Relaxed structures from a DFT study of Ti(CH3) adsorbed on N/Ti-terminated TiN(100)

They can include metastable forms and reference structures, such as a clean host or a free molecule. Learned potentials proposed many of the starting structures, and made any amorphous part.

A slab (CH3N48Ti49, net moment 0.5 μB), relaxed in rev-vdW-DF2 with the first 48 atoms held:
101
Lattice="10.7848 0 0 -4.148 9.9552 0 0 0 25" pbc="T T F"
N 0.01 0 6
Ti 2.084 0.415 6
N 4.158 0.83 6
Ti 6.232 1.244 6
N 8.306 1.659 6
Ti -0.405 2.074 6
N 1.669 2.489 6
Ti 3.743 2.904 6
N 5.817 3.318 6
Ti 7.891 3.733 6
N -0.82 4.148 6
Ti 1.254 4.563 6
N 3.328 4.978 6
Ti 5.402 5.392 6
N 7.476 5.807 6
Ti -1.234 6.222 6
N 0.84 6.637 6
Ti 2.914 7.052 6
N 4.988 7.466 6
Ti 7.062 7.881 6
N -1.649 8.296 6
Ti 0.425 8.711 6
N 2.499 9.126 6
Ti 4.573 9.54 6
Ti 0.01 0 8.115
N 2.084 0.415 8.115
Ti 4.158 0.83 8.115
N 6.232 1.244 8.115
Ti 8.306 1.659 8.115
N -0.405 2.074 8.115
Ti 1.669 2.489 8.115
N 3.743 2.904 8.115
Ti 5.817 3.318 8.115
N 7.891 3.733 8.115
Ti -0.82 4.148 8.115
N 1.254 4.563 8.115
Ti 3.328 4.978 8.115
N 5.402 5.392 8.115
Ti 7.476 5.807 8.115
N -1.234 6.222 8.115
Ti 0.84 6.637 8.115
N 2.914 7.052 8.115
Ti 4.988 7.466 8.115
N 7.062 7.881 8.115
Ti -1.649 8.296 8.115
N 0.425 8.711 8.115
Ti 2.499 9.126 8.115
N 4.573 9.54 8.115
Ti 2.065 0.408 10.225
N 4.157 0.831 10.24
Ti 6.253 1.239 10.227
Ti -0.415 2.052 10.23
N 1.668 2.49 10.239
Ti 3.747 2.904 10.21
N 5.816 3.318 10.24
Ti 7.891 3.722 10.218
N -0.819 4.147 10.241
Ti 1.254 4.565 10.209
N 3.328 4.976 10.238
Ti 5.402 5.4 10.219
N 7.477 5.809 10.242
Ti -1.237 6.225 10.211
N 0.839 6.636 10.238
Ti 2.924 7.061 10.224
Ti 7.043 7.9 10.235
N -1.651 8.295 10.239
Ti 0.431 8.712 10.213
N 2.501 9.127 10.25
N 8.306 1.657 10.254
N 4.988 7.467 10.254
Ti 4.575 9.542 10.322
N -4.142 9.954 10.254
Ti 4.148 0.842 12.228
Ti 1.672 2.508 12.226
Ti 5.801 3.318 12.232
Ti -0.807 4.158 12.23
Ti 3.314 4.971 12.23
Ti 7.49 5.803 12.232
Ti 0.837 6.622 12.23
Ti -1.638 8.279 12.227
Ti 0.083 0.016 12.34
Ti 8.292 1.738 12.305
Ti 5.001 7.387 12.305
Ti 2.42 9.109 12.28
N 2.102 0.42 12.38
N 6.206 1.259 12.371
N -0.391 2.103 12.365
N 3.741 2.905 12.38
N 7.89 3.742 12.394
N 1.254 4.563 12.383
N 5.401 5.382 12.393
N -1.233 6.22 12.381
N 2.895 7.027 12.372
N 7.083 7.86 12.365
N 0.416 8.707 12.387
N 4.561 9.537 12.365
Ti 4.605 9.541 14.239
H 0.985 0.185 14.738
C 6.547 9.928 14.804
H 10.223 0.81 15.386
H 6.431 8.965 15.372

A slab (CH3N48Ti49), relaxed in rev-vdW-DF2 with the first 48 atoms held:
101
Lattice="10.7848 0 0 -4.148 9.9552 0 0 0 25" pbc="T T F"
N 0.01 0 6
Ti 2.084 0.415 6
N 4.158 0.83 6
Ti 6.232 1.244 6
N 8.306 1.659 6
Ti -0.405 2.074 6
N 1.669 2.489 6
Ti 3.743 2.904 6
N 5.817 3.318 6
Ti 7.891 3.733 6
N -0.82 4.148 6
Ti 1.254 4.563 6
N 3.328 4.978 6
Ti 5.402 5.392 6
N 7.476 5.807 6
Ti -1.234 6.222 6
N 0.84 6.637 6
Ti 2.914 7.052 6
N 4.988 7.466 6
Ti 7.062 7.881 6
N -1.649 8.296 6
Ti 0.425 8.711 6
N 2.499 9.126 6
Ti 4.573 9.54 6
Ti 0.01 0 8.115
N 2.084 0.415 8.115
Ti 4.158 0.83 8.115
N 6.232 1.244 8.115
Ti 8.306 1.659 8.115
N -0.405 2.074 8.115
Ti 1.669 2.489 8.115
N 3.743 2.904 8.115
Ti 5.817 3.318 8.115
N 7.891 3.733 8.115
Ti -0.82 4.148 8.115
N 1.254 4.563 8.115
Ti 3.328 4.978 8.115
N 5.402 5.392 8.115
Ti 7.476 5.807 8.115
N -1.234 6.222 8.115
Ti 0.84 6.637 8.115
N 2.914 7.052 8.115
Ti 4.988 7.466 8.115
N 7.062 7.881 8.115
Ti -1.649 8.296 8.115
N 0.425 8.711 8.115
Ti 2.499 9.126 8.115
N 4.573 9.54 8.115
Ti 2.082 0.41 10.202
N 4.173 0.82 10.233
Ti 6.252 1.246 10.214
N 1.676 2.484 10.217
Ti 3.747 2.907 10.202
N 5.817 3.318 10.234
Ti 7.888 3.73 10.202
N -0.827 4.153 10.217
Ti 5.382 5.391 10.214
N 7.462 5.817 10.233
Ti -1.232 6.226 10.202
Ti 2.904 7.037 10.222
N 4.982 7.47 10.24
Ti 7.055 7.9 10.214
N -1.649 8.296 10.234
Ti 0.432 8.691 10.214
N 2.505 9.122 10.24
Ti 4.582 9.555 10.222
N 0.014 0.012 10.259
N 8.316 1.668 10.259
Ti -0.392 2.094 10.306
Ti 1.241 4.543 10.308
N 3.319 4.969 10.259
N 0.836 6.624 10.259
Ti 4.222 0.787 12.223
Ti 1.86 2.362 12.234
Ti 5.817 3.318 12.225
Ti -1.01 4.275 12.235
Ti 7.412 5.85 12.223
Ti 4.97 7.478 12.232
Ti -1.649 8.296 12.225
Ti 2.516 9.114 12.232
Ti 8.274 1.645 12.261
Ti 3.362 4.992 12.261
Ti 0.84 6.673 12.261
Ti 6.646 9.92 12.261
N 2.123 0.379 12.373
N 6.251 1.24 12.383
N 3.791 2.881 12.374
N 7.843 3.755 12.373
N 5.384 5.397 12.383
N -1.273 6.258 12.374
N 2.906 7.039 12.399
N 7.051 7.897 12.383
N 0.436 8.695 12.383
N 4.581 9.552 12.399
N -0.367 2.131 12.547
N 1.215 4.504 12.546
Ti 0.427 3.32 14.04
C 0.447 3.382 16.167
H 0.201 4.396 16.535
H -0.281 2.687 16.623
H 1.445 3.117 16.565

A slab (CH3N48Ti49, net moment 0.5 μB), relaxed in rev-vdW-DF2 with the first 48 atoms held:
101
Lattice="10.7848 0 0 -4.148 9.9552 0 0 0 25" pbc="T T F"
N 0.01 0 6
Ti 2.084 0.415 6
N 4.158 0.83 6
Ti 6.232 1.244 6
N 8.306 1.659 6
Ti -0.405 2.074 6
N 1.669 2.489 6
Ti 3.743 2.904 6
N 5.817 3.318 6
Ti 7.891 3.733 6
N -0.82 4.148 6
Ti 1.254 4.563 6
N 3.328 4.978 6
Ti 5.402 5.392 6
N 7.476 5.807 6
Ti -1.234 6.222 6
N 0.84 6.637 6
Ti 2.914 7.052 6
N 4.988 7.466 6
Ti 7.062 7.881 6
N -1.649 8.296 6
Ti 0.425 8.711 6
N 2.499 9.126 6
Ti 4.573 9.54 6
Ti 0.01 0 8.115
N 2.084 0.415 8.115
Ti 4.158 0.83 8.115
N 6.232 1.244 8.115
Ti 8.306 1.659 8.115
N -0.405 2.074 8.115
Ti 1.669 2.489 8.115
N 3.743 2.904 8.115
Ti 5.817 3.318 8.115
N 7.891 3.733 8.115
Ti -0.82 4.148 8.115
N 1.254 4.563 8.115
Ti 3.328 4.978 8.115
N 5.402 5.392 8.115
Ti 7.476 5.807 8.115
N -1.234 6.222 8.115
Ti 0.84 6.637 8.115
N 2.914 7.052 8.115
Ti 4.988 7.466 8.115
N 7.062 7.881 8.115
Ti -1.649 8.296 8.115
N 0.425 8.711 8.115
Ti 2.499 9.126 8.115
N 4.573 9.54 8.115
N 0.011 -0.001 10.24
Ti 2.083 0.419 10.21
N 4.157 0.828 10.238
Ti 6.237 1.257 10.224
N 8.307 1.661 10.25
Ti -0.418 2.091 10.227
N 1.669 2.488 10.24
Ti 3.75 2.906 10.219
Ti 1.244 4.558 10.218
N 3.33 4.979 10.242
Ti 5.427 5.383 10.235
Ti -1.251 6.203 10.23
N 0.838 6.637 10.241
Ti 2.917 7.05 10.211
N 4.988 7.464 10.239
Ti 7.062 7.861 10.224
N -1.648 8.296 10.239
Ti 0.427 8.711 10.209
N 2.498 9.125 10.238
Ti 4.571 9.546 10.212
N 5.818 3.319 10.254
Ti 7.891 3.736 10.323
N -0.822 4.147 10.254
N 7.476 5.803 10.254
Ti 4.157 0.814 12.23
Ti 1.675 2.474 12.232
Ti 3.318 4.989 12.232
Ti 0.843 6.652 12.23
Ti 4.968 7.471 12.227
Ti -1.633 8.306 12.226
Ti 2.486 9.118 12.23
Ti -4.123 9.951 12.228
Ti 8.321 1.58 12.28
Ti 5.738 3.299 12.306
Ti -0.742 4.166 12.306
Ti 7.464 5.88 12.342
N 2.085 0.413 12.381
N 6.216 1.218 12.371
N -0.382 2.055 12.371
N 3.734 2.898 12.393
N 7.893 3.72 12.366
N 1.263 4.565 12.394
N 5.374 5.405 12.366
N -1.214 6.246 12.365
N 2.911 7.052 12.381
N 7.059 7.9 12.379
N 0.425 8.711 12.383
N 4.572 9.53 12.387
Ti 7.88 3.764 14.239
H 7.282 6.78 14.731
C 7.495 5.706 14.807
H 6.651 5.237 15.384
H 8.451 5.594 15.387

A slab (CH3N48Ti49, net moment 0.5 μB), relaxed in rev-vdW-DF2 with the first 48 atoms held:
101
Lattice="10.7848 0 0 -4.148 9.9552 0 0 0 25" pbc="T T F"
N 0.01 0 6
Ti 2.084 0.415 6
N 4.158 0.83 6
Ti 6.232 1.244 6
N 8.306 1.659 6
Ti -0.405 2.074 6
N 1.669 2.489 6
Ti 3.743 2.904 6
N 5.817 3.318 6
Ti 7.891 3.733 6
N -0.82 4.148 6
Ti 1.254 4.563 6
N 3.328 4.978 6
Ti 5.402 5.392 6
N 7.476 5.807 6
Ti -1.234 6.222 6
N 0.84 6.637 6
Ti 2.914 7.052 6
N 4.988 7.466 6
Ti 7.062 7.881 6
N -1.649 8.296 6
Ti 0.425 8.711 6
N 2.499 9.126 6
Ti 4.573 9.54 6
Ti 0.01 0 8.115
N 2.084 0.415 8.115
Ti 4.158 0.83 8.115
N 6.232 1.244 8.115
Ti 8.306 1.659 8.115
N -0.405 2.074 8.115
Ti 1.669 2.489 8.115
N 3.743 2.904 8.115
Ti 5.817 3.318 8.115
N 7.891 3.733 8.115
Ti -0.82 4.148 8.115
N 1.254 4.563 8.115
Ti 3.328 4.978 8.115
N 5.402 5.392 8.115
Ti 7.476 5.807 8.115
N -1.234 6.222 8.115
Ti 0.84 6.637 8.115
N 2.914 7.052 8.115
Ti 4.988 7.466 8.115
N 7.062 7.881 8.115
Ti -1.649 8.296 8.115
N 0.425 8.711 8.115
Ti 2.499 9.126 8.115
N 4.573 9.54 8.115
N 0.01 -0.001 10.24
Ti 2.091 0.417 10.219
Ti -0.415 2.069 10.218
N 1.671 2.49 10.242
Ti 3.767 2.894 10.235
Ti 7.875 3.715 10.23
N -0.821 4.148 10.241
Ti 1.258 4.561 10.211
N 3.329 4.975 10.239
Ti 5.403 5.373 10.224
N 7.477 5.806 10.239
Ti -1.233 6.222 10.209
N 0.839 6.636 10.238
Ti 2.912 7.057 10.212
N 4.989 7.466 10.24
Ti 7.061 7.885 10.21
N -1.65 8.295 10.238
Ti 0.429 8.724 10.224
N 2.5 9.128 10.25
Ti 4.56 9.557 10.227
N 4.159 0.831 10.254
Ti 6.232 1.247 10.322
N 8.304 1.658 10.254
N 5.817 3.315 10.254
Ti 1.66 2.5 12.232
Ti -0.815 4.163 12.231
Ti 3.309 4.982 12.227
Ti 7.492 5.817 12.226
Ti 0.827 6.629 12.23
Ti 5.002 7.463 12.228
Ti -1.65 8.28 12.231
Ti -4.132 9.94 12.232
Ti 4.079 0.811 12.306
Ti 8.384 1.676 12.306
Ti 5.803 3.391 12.34
Ti 2.514 9.047 12.279
N 2.075 0.41 12.393
N 6.234 1.232 12.365
N -0.396 2.076 12.394
N 3.715 2.916 12.366
N 7.912 3.757 12.366
N 1.252 4.564 12.381
N 5.4 5.411 12.378
N -1.234 6.222 12.383
N 2.913 7.041 12.387
N 7.063 7.879 12.38
N 0.409 8.684 12.372
N 4.596 9.522 12.371
Ti 6.221 1.276 14.239
H 5.612 4.288 14.729
C 5.827 3.214 14.806
H 4.981 2.742 15.376
H 6.778 3.104 15.396

A slab (CH3N48Ti49, net moment 0.9 μB), relaxed in rev-vdW-DF2 with the first 48 atoms held:
101
Lattice="10.7848 0 0 -4.148 9.9552 0 0 0 25" pbc="T T F"
N 0.01 0 6
Ti 2.084 0.415 6
N 4.158 0.83 6
Ti 6.232 1.244 6
N 8.306 1.659 6
Ti -0.405 2.074 6
N 1.669 2.489 6
Ti 3.743 2.904 6
N 5.817 3.318 6
Ti 7.891 3.733 6
N -0.82 4.148 6
Ti 1.254 4.563 6
N 3.328 4.978 6
Ti 5.402 5.392 6
N 7.476 5.807 6
Ti -1.234 6.222 6
N 0.84 6.637 6
Ti 2.914 7.052 6
N 4.988 7.466 6
Ti 7.062 7.881 6
N -1.649 8.296 6
Ti 0.425 8.711 6
N 2.499 9.126 6
Ti 4.573 9.54 6
Ti 0.01 0 8.115
N 2.084 0.415 8.115
Ti 4.158 0.83 8.115
N 6.232 1.244 8.115
Ti 8.306 1.659 8.115
N -0.405 2.074 8.115
Ti 1.669 2.489 8.115
N 3.743 2.904 8.115
Ti 5.817 3.318 8.115
N 7.891 3.733 8.115
Ti -0.82 4.148 8.115
N 1.254 4.563 8.115
Ti 3.328 4.978 8.115
N 5.402 5.392 8.115
Ti 7.476 5.807 8.115
N -1.234 6.222 8.115
Ti 0.84 6.637 8.115
N 2.914 7.052 8.115
Ti 4.988 7.466 8.115
N 7.062 7.881 8.115
Ti -1.649 8.296 8.115
N 0.425 8.711 8.115
Ti 2.499 9.126 8.115
N 4.573 9.54 8.115
Ti 2.079 0.42 10.212
N 4.171 0.821 10.229
Ti 6.251 1.246 10.212
N 1.677 2.484 10.232
Ti 3.736 2.906 10.212
N 5.814 3.318 10.233
Ti 7.886 3.727 10.198
N -0.83 4.155 10.215
Ti 5.383 5.393 10.213
N 7.463 5.816 10.228
Ti -1.231 6.23 10.198
Ti 2.903 7.038 10.223
N 4.981 7.471 10.239
Ti 7.054 7.899 10.213
N -1.65 8.299 10.233
Ti 0.431 8.693 10.212
N 2.504 9.122 10.241
Ti 4.581 9.556 10.223
N 0.013 0.014 10.259
N 8.317 1.668 10.261
Ti -0.384 2.096 10.313
Ti 1.242 4.536 10.313
N 3.317 4.97 10.259
N 0.836 6.623 10.261
Ti 4.227 0.784 12.213
Ti 5.82 3.322 12.22
Ti -0.989 4.261 12.213
Ti 7.42 5.845 12.218
Ti 4.969 7.478 12.232
Ti -1.652 8.292 12.22
Ti 2.518 9.113 12.234
Ti 8.267 1.651 12.264
Ti 1.853 2.366 12.296
Ti 3.362 4.995 12.258
Ti 0.832 6.676 12.264
Ti 6.644 9.918 12.258
N 2.123 0.364 12.356
N 6.251 1.241 12.384
N 3.806 2.887 12.356
N 7.843 3.759 12.363
N 5.384 5.398 12.383
N -1.277 6.257 12.363
N 2.904 7.039 12.402
N 7.049 7.896 12.383
N 0.435 8.695 12.383
N 4.58 9.554 12.402
N -0.365 2.151 12.549
N 1.199 4.496 12.547
Ti 0.439 3.311 14.021
H 2.912 1.617 14.722
C 2.034 2.247 14.91
H 2.388 3.115 15.514
H 1.347 1.644 15.552
